Relaxed surfaces of ScCsCuTe3 (Cmcm)

Miller indices refer to the conventional cell with roughly a = 4.0 Å, b = 17.4 Å, c = 10.8 Å. A slab's termination, or an adsorbate's site, needn't be the most stable one. Unless it was free, the lattice is the bulk crystal's, which may come from another functional.

A (010) slab (8 Cs, 8 Cu, 8 Sc and 24 Te atoms), relaxed in r2SCAN+rVV10:
48
Lattice="8.0782 0 0 0 10.8848 0 0 0 33.9052" pbc="T T F"
Cs 8.055 8.164 8.48
Cs 2.103 2.721 8.682
Te 2.055 6.045 10.579
Te 6.018 6.047 10.593
Te 2.055 10.282 10.579
Te 6.018 10.28 10.593
Te 8.003 2.721 11.512
Te 4.129 2.721 11.565
Cu 2.019 8.164 12.037
Cu 6.059 8.164 12.04
Sc 4.042 0.006 12.631
Sc 4.042 5.436 12.631
Sc 8.073 5.445 12.583
Sc 8.073 10.882 12.583
Cu 2.006 2.721 13.11
Cu 6.087 2.721 13.248
Te 0.002 8.164 13.672
Te 4.036 8.164 13.679
Te 2.002 0.616 14.596
Te 6.077 0.57 14.637
Te 2.002 4.826 14.596
Te 6.077 4.872 14.637
Cs 2.021 8.164 16.879
Cs 6.056 8.164 16.9
Cs 4.042 2.721 17.005
Cs 8.077 2.721 17.026
Te 4.02 6.012 19.269
Te 0.018 6.058 19.31
Te 0.018 10.269 19.31
Te 4.02 10.315 19.269
Te 2.018 2.721 20.233
Te 6.062 2.721 20.227
Cu 4.011 8.164 20.657
Cu 0.013 8.164 20.795
Sc 2.024 0.002 21.322
Sc 2.024 5.44 21.322
Sc 6.055 5.448 21.274
Sc 6.055 10.879 21.274
Cu 0.001 2.721 21.869
Cu 4.038 2.721 21.865
Te 5.969 8.164 22.34
Te 2.094 8.164 22.393
Te 4.08 0.605 23.312
Te 8.043 0.603 23.326
Te 4.08 4.838 23.312
Te 8.043 4.84 23.326
Cs 7.995 8.164 25.224
Cs 2.043 2.721 25.425

A (130) slab (8 Cs, 8 Cu, 8 Sc and 24 Te atoms), relaxed in r2SCAN+rVV10 with the first 22 atoms held:
48
Lattice="10.8848 0 0 0 10.6 0 0 0 28.9819" pbc="T T F"
Cs 8.164 0.996 12.042
Te 8.164 7.803 12.223
Te 6.035 4.119 12.327
Te 10.293 4.119 12.327
Sc 0 6.926 12.834
Sc 5.442 6.926 12.834
Te 0.592 9.732 13.34
Te 4.85 9.732 13.34
Te 2.721 6.049 13.444
Cs 2.721 2.256 13.625
Cu 2.721 8.551 14.163
Cu 8.164 7.61 14.819
Cs 8.164 3.304 15.356
Te 8.164 10.111 15.537
Te 6.035 6.428 15.642
Te 10.293 6.428 15.642
Sc 0 9.234 16.148
Sc 5.442 9.234 16.148
Te 0.592 1.441 16.654
Te 4.85 1.441 16.654
Te 2.721 8.358 16.759
Cs 2.721 4.565 16.94
Cs 8.164 9.306 8.412
Te 6.051 1.872 8.699
Te 10.276 1.872 8.699
Cu 8.164 3.165 8.703
Te 8.164 5.631 8.919
Sc 5.481 4.476 9.654
Sc 10.846 4.476 9.654
Te 0.616 7.284 9.943
Te 4.826 7.284 9.943
Te 2.721 3.665 9.957
Cs 2.721 10.447 9.994
Cu 2.721 6.104 10.804
Cu 8.164 5.305 11.503
Cu 2.721 0.256 17.479
Cu 8.164 10.056 18.178
Te 8.164 1.895 19.024
Cs 8.164 5.713 18.988
Te 6.058 8.876 19.039
Te 10.269 8.876 19.039
Sc 0.039 1.085 19.328
Sc 5.404 1.085 19.328
Te 2.721 10.53 20.063
Cu 2.721 2.396 20.279
Te 0.609 3.688 20.282
Te 4.834 3.688 20.282
Cs 2.721 6.854 20.57

A (011) slab (6 Cs, 6 Cu, 6 Sc and 18 Te atoms), relaxed in r2SCAN+rVV10 with the first 14 atoms held:
36
Lattice="4.0391 0 0 0 20.5206 0 0 0 30.8291" pbc="T T F"
Cu 2.02 12.818 12.804
Cu 0 3.529 13.412
Te 0 14.209 13.675
Te 2.02 10.467 13.845
Te 0 20.1 14.849
Sc 2.02 1.6 15.415
Cs 2.02 6.785 15.449
Sc 0 11.86 15.415
Cs 2.02 16.935 15.38
Te 0 3.621 15.981
Te 2.02 13.253 16.985
Te 0 9.511 17.155
Cu 0 20.191 17.417
Cu 2.02 10.903 18.025
Cu 0 5.452 8.799
Te 2.02 6.891 8.943
Te 0 3.032 9.189
Te 2.02 12.815 10.197
Sc 2.02 4.49 10.779
Cs 0 9.594 10.766
Cs 0 19.945 10.796
Sc 0 14.779 10.924
Te 2.02 16.808 11.043
Te 0 5.864 12.366
Te 2.02 2.116 12.564
Te 2.02 1.083 18.265
Te 0 17.856 18.463
Te 2.02 6.912 19.786
Sc 0 8.942 19.905
Cs 0 3.775 20.033
Cs 0 14.126 20.063
Sc 2.02 19.23 20.05
Te 2.02 10.906 20.632
Te 0 0.167 21.64
Te 2.02 16.829 21.886
Cu 0 18.268 22.03

A (152) slab (10 Cs, 10 Cu, 10 Sc and 30 Te atoms), relaxed in r2SCAN+rVV10 with the first 30 atoms held:
60
Lattice="13.5549 0 0 -6.0179 11.8913 0 0 0 30.4717" pbc="T T F"
Cu 7.315 9.266 12.472
Te 4.654 6.028 12.792
Sc -2.851 8.847 12.863
Sc 3.926 8.847 12.863
Te 3.198 11.666 12.935
Te -1.172 6.509 13.308
Cu 0.538 8.427 13.254
Te -0.666 10.734 13.321
Cs 9.722 3.501 13.412
Cs 1.741 4.513 14.687
Te 12.635 1.505 14.791
Te 6.111 9.171 14.778
Cu 4.908 11.478 14.845
Te 2.247 8.239 15.164
Sc -5.258 11.058 15.236
Sc 1.519 11.058 15.236
Te 6.809 1.986 15.307
Cu -1.87 10.639 15.627
Te 2.945 1.054 15.693
Te -3.579 8.721 15.681
Cs 7.315 5.713 15.785
Cs -0.666 6.724 17.059
Cu 8.519 1.798 17.217
Te 10.228 3.717 17.163
Te 3.704 11.383 17.151
Te -0.16 10.451 17.537
Sc 5.13 1.379 17.608
Sc 11.907 1.379 17.608
Te 4.402 4.198 17.68
Cu 1.741 0.959 17.999
Cs 8.398 8.902 7.718
Te 8.233 5.302 9.044
Te -1.969 4.684 9.694
Te -2.305 8.816 10.004
Cu 9.933 6.633 10.421
Te 5.703 9.294 10.431
Te 1.091 4.343 10.609
Sc -0.412 6.815 10.677
Sc 6.594 6.706 10.852
Cs 12.22 1.117 10.984
Te 1.732 8.7 10.951
Cu 2.505 6.323 11.399
Cs 4.191 2.158 12.04
Te -4.527 11.162 12.412
Te 8.579 6.978 12.686
Te 0.478 3.248 17.786
Te 7.565 10.955 18.06
Cs 4.865 8.068 18.431
Cu 6.552 3.903 19.073
Te 7.324 1.526 19.52
Cs -3.164 9.108 19.488
Sc 2.462 3.519 19.62
Sc 9.468 3.41 19.794
Te 7.965 5.882 19.863
Te 3.353 0.932 20.041
Cu -0.877 3.593 20.05
Te 11.361 1.41 20.468
Te -2.53 5.541 20.778
Te 0.823 4.924 21.428
Cs 0.658 1.324 22.753
